Relaxed structures from a DFT study of the perfect screw dislocation in InP (F-43m)

They can include metastable forms and reference structures, such as a clean host or a free molecule. Learned potentials proposed many of the starting structures, and made any amorphous part.

A clean dipole's atoms and cell (144 In and 144 P atoms), relaxed in r2SCAN:
288
Lattice="22.0782 -20.4359 2.3936 21.4779 20.4359 -2.0365 0 0 8.3535" pbc="T T T"
P 12.896 9.728 -0.743
In 29.81 10.686 -0.642
P 17.735 6.337 -0.519
P 24.984 6.417 -0.456
P 27.391 9.845 -0.505
In 15.307 10.572 -0.528
In 20.142 7.213 -0.439
P 20.139 9.772 -0.418
In 22.546 10.646 -0.404
P 15.298 13.128 -0.391
P 22.528 13.203 -0.28
In 17.694 14.013 -0.266
In 24.934 14.075 -0.325
P 24.874 16.629 -0.11
P 17.646 16.561 0.024
In 20.038 17.448 0.012
P 2.062 -0.413 0.201
In 4.458 0.469 0.267
In 13.042 -2.993 0.531
P 9.317 -0.395 0.477
P 4.426 3.02 0.469
In 40.786 0.415 0.63
P 38.389 -0.469 0.709
In 6.829 3.881 0.666
P 6.835 6.437 0.705
P 32.666 -4.02 1.001
In 33.445 0.372 1.042
In 35.881 3.794 0.968
In 9.253 7.257 0.998
P 33.467 2.939 1.134
P 35.871 6.357 1.091
P 11.692 2.944 1.217
In 11.674 0.387 1.316
In 31.032 7.251 1.309
In 11.649 10.664 1.28
In 10.739 -6.311 1.355
P 14.124 6.299 1.371
P 31.022 9.815 1.414
P 8.324 -7.185 1.535
In 32.544 -6.532 1.505
In 14.122 3.744 1.489
In 28.605 3.89 1.488
P 28.607 6.442 1.495
P 10.748 -3.748 1.599
P 31.048 -0.425 1.596
In 16.527 7.173 1.558
In 23.766 7.254 1.637
P 16.529 9.73 1.563
In 26.171 10.679 1.606
P 18.957 2.945 1.694
P 26.203 3.019 1.684
In 21.362 3.824 1.737
P 21.357 6.382 1.658
P 23.761 9.812 1.676
In 18.931 10.607 1.675
P 26.155 13.237 1.739
P 16.585 -0.507 1.81
P 18.918 13.162 1.801
In 21.317 14.041 1.83
In 5.794 -2.921 1.862
In 18.979 0.39 1.9
In 26.222 0.464 1.869
P 23.822 -0.41 1.957
In 23.665 17.48 2.018
P 21.275 16.593 2.053
In 34.867 -3.056 2.183
P 21.507 -3.849 2.341
P 28.627 -3.823 2.283
In 23.893 -2.954 2.282
P 5.675 -0.393 2.338
In 0.848 0.439 2.313
In 16.692 -3.025 2.389
In 30.964 -2.854 2.546
P 14.3 -3.882 2.63
In 8.065 0.481 2.563
P 19.195 -7.273 2.72
In 21.593 -6.392 2.664
P 42.005 -0.442 2.69
P 19.266 -17.47 2.842
In 21.672 -16.603 2.81
P 26.458 -7.205 2.785
In 37.116 0.355 2.838
P 8.053 3.03 2.771
P 21.658 -14.049 2.886
In 24.065 -13.179 2.92
P 24.061 -10.625 2.873
In 19.214 -9.825 2.861
In 14.36 -6.424 2.911
In 28.869 -6.325 2.895
In 16.808 -13.237 2.971
P 16.803 -10.681 2.982
In 26.471 -9.757 2.975
P 34.717 -0.571 3.002
P 37.098 2.921 3.021
P 10.472 6.374 3.13
In 10.459 3.815 3.241
In 34.66 7.233 3.207
P 31.331 -10.615 3.267
In 11.956 -9.771 3.283
In 32.257 3.826 3.267
P 11.953 -7.209 3.39
P 32.248 6.389 3.368
In 12.897 7.171 3.407
P 12.905 9.726 3.351
In 29.81 10.684 3.533
P 12.946 -0.588 3.571
P 15.328 2.895 3.623
P 29.82 3.086 3.568
In 27.396 7.276 3.609
In 15.307 10.584 3.63
In 7.092 -6.342 3.661
In 29.833 0.554 3.661
P 17.735 6.335 3.667
P 24.984 6.419 3.719
In 20.141 7.213 3.742
P 27.393 9.835 3.672
P 15.305 13.14 3.741
P 33.699 -7.178 3.752
In 9.412 -2.88 3.837
In 15.332 0.329 3.842
P 22.583 2.987 3.835
In 17.735 3.775 3.76
In 24.989 3.862 3.772
P 20.138 9.772 3.767
In 22.545 10.646 3.777
P 7.021 -3.781 3.899
P 22.526 13.203 3.906
In 17.703 14.018 3.891
In 24.931 14.077 3.855
P 20.208 -0.455 4.022
P 27.451 -0.392 3.952
In 22.604 0.432 4.026
In 36.138 -6.433 4.067
P 17.641 16.57 4.118
P 24.873 16.63 4.079
In 20.037 17.45 4.146
In 27.416 -2.95 4.335
P 35.974 -3.885 4.371
P 25.046 -3.825 4.422
In 20.301 -2.993 4.409
P 2.067 -0.413 4.378
In 4.461 0.468 4.443
P 17.914 -3.883 4.496
In 38.414 -3.015 4.484
P 4.425 3.017 4.646
In 13.039 -2.992 4.708
P 9.317 -0.392 4.654
P 22.81 -7.241 4.778
In 17.981 -6.426 4.799
In 25.21 -6.357 4.822
In 40.767 0.397 4.804
In 6.827 3.872 4.842
P 22.889 -17.444 4.887
In 22.834 -9.793 4.945
P 38.357 -0.476 4.889
P 6.827 6.424 4.881
In 18.031 -16.645 4.951
In 25.291 -16.569 4.951
P 18.024 -14.087 5.044
P 25.288 -14.013 5.016
In 20.434 -13.221 4.978
P 20.428 -10.665 4.953
P 15.577 -7.279 4.991
P 27.707 -10.587 5.095
In 15.589 -9.83 5.081
P 30.172 -7.161 5.099
In 35.889 3.801 5.142
In 27.697 -13.147 5.163
In 33.494 0.369 5.196
In 9.242 7.232 5.173
P 13.171 -10.643 5.338
In 30.124 -9.731 5.31
P 33.483 2.941 5.306
P 35.875 6.362 5.266
P 11.691 2.951 5.394
In 10.738 -6.313 5.531
In 31 -2.826 5.499
In 11.675 0.394 5.492
P 14.101 6.338 5.549
In 31.03 7.253 5.489
In 11.703 10.467 5.45
P 31.02 9.815 5.592
P 8.324 -7.187 5.71
P 31.058 -0.287 5.727
In 14.114 3.774 5.665
In 28.609 3.876 5.697
P 28.609 6.433 5.683
In 16.516 7.185 5.732
P 16.512 9.745 5.737
P 10.746 -3.749 5.774
P 21.36 6.379 5.834
In 23.768 7.251 5.815
In 26.173 10.679 5.779
In 32.543 -6.425 5.937
P 18.96 2.941 5.871
P 26.2 3.022 5.861
In 21.364 3.822 5.91
P 23.765 9.809 5.852
In 18.92 10.615 5.852
P 26.159 13.237 5.914
In 5.793 -2.92 6.045
P 16.588 -0.513 5.987
In 26.223 0.467 6.019
P 18.899 13.173 5.981
In 21.303 14.049 6.009
P 23.824 -0.412 6.135
In 18.98 0.387 6.078
P 21.232 16.601 6.228
In 23.635 17.478 6.197
P 28.75 -3.765 6.41
P 21.497 -3.849 6.531
In 23.879 -2.953 6.494
P 5.675 -0.392 6.517
In 0.846 0.437 6.486
In 16.694 -3.03 6.562
In 34.974 -3.023 6.615
In 8.065 0.482 6.742
In 21.596 -6.392 6.844
P 14.301 -3.884 6.804
P 19.196 -7.271 6.899
P 42.002 -0.443 6.861
P 19.258 -17.483 7.018
In 21.665 -16.609 6.985
P 24.063 -10.622 7.048
In 19.214 -9.823 7.039
P 26.45 -7.191 6.957
In 28.846 -6.282 7.044
In 37.131 0.384 7.029
P 8.053 3.031 6.951
P 21.657 -14.053 7.062
In 16.811 -13.233 7.147
In 24.065 -13.179 7.095
In 26.473 -9.749 7.148
In 14.359 -6.426 7.087
P 32.663 -4.017 7.092
P 16.804 -10.678 7.159
P 34.736 -0.511 7.214
P 37.109 2.944 7.202
P 10.472 6.375 7.313
P 31.335 -10.648 7.448
In 10.458 3.815 7.422
In 32.249 3.81 7.438
In 34.657 7.225 7.383
In 11.955 -9.771 7.46
P 32.244 6.376 7.543
P 11.952 -7.21 7.567
In 12.894 7.171 7.626
P 12.946 -0.588 7.746
In 7.095 -6.344 7.837
P 15.329 2.894 7.788
P 29.832 3.006 7.756
In 27.391 7.289 7.783
P 33.852 -7.452 7.903
In 29.833 0.44 7.882
In 17.734 3.776 7.933
In 9.416 -2.882 8.012
In 15.332 0.328 8.013
P 22.579 2.99 8.013
In 24.986 3.858 7.952
P 7.027 -3.783 8.075
P 27.425 -0.373 8.128
In 36.201 -6.477 8.245
P 20.209 -0.454 8.201
In 22.606 0.437 8.201
In 27.531 -2.908 8.469
P 36.284 -3.934 8.577
P 25.132 -3.807 8.588
In 20.285 -2.992 8.59
P 17.903 -3.884 8.675
In 38.618 -2.997 8.669
P 22.824 -7.232 8.957
In 17.978 -6.427 8.976
In 25.225 -6.341 9.005
P 22.885 -17.447 9.063
In 18.041 -16.634 9.127
In 25.288 -16.573 9.127
P 20.436 -10.658 9.129
In 22.843 -9.785 9.121
P 18.03 -14.077 9.22
P 25.281 -14.019 9.193
In 20.44 -13.214 9.154
P 15.574 -7.282 9.168
P 30.119 -7.198 9.239
In 27.69 -13.158 9.339
P 27.689 -10.603 9.267
In 15.586 -9.833 9.259
P 13.168 -10.649 9.515
In 30.102 -9.753 9.473
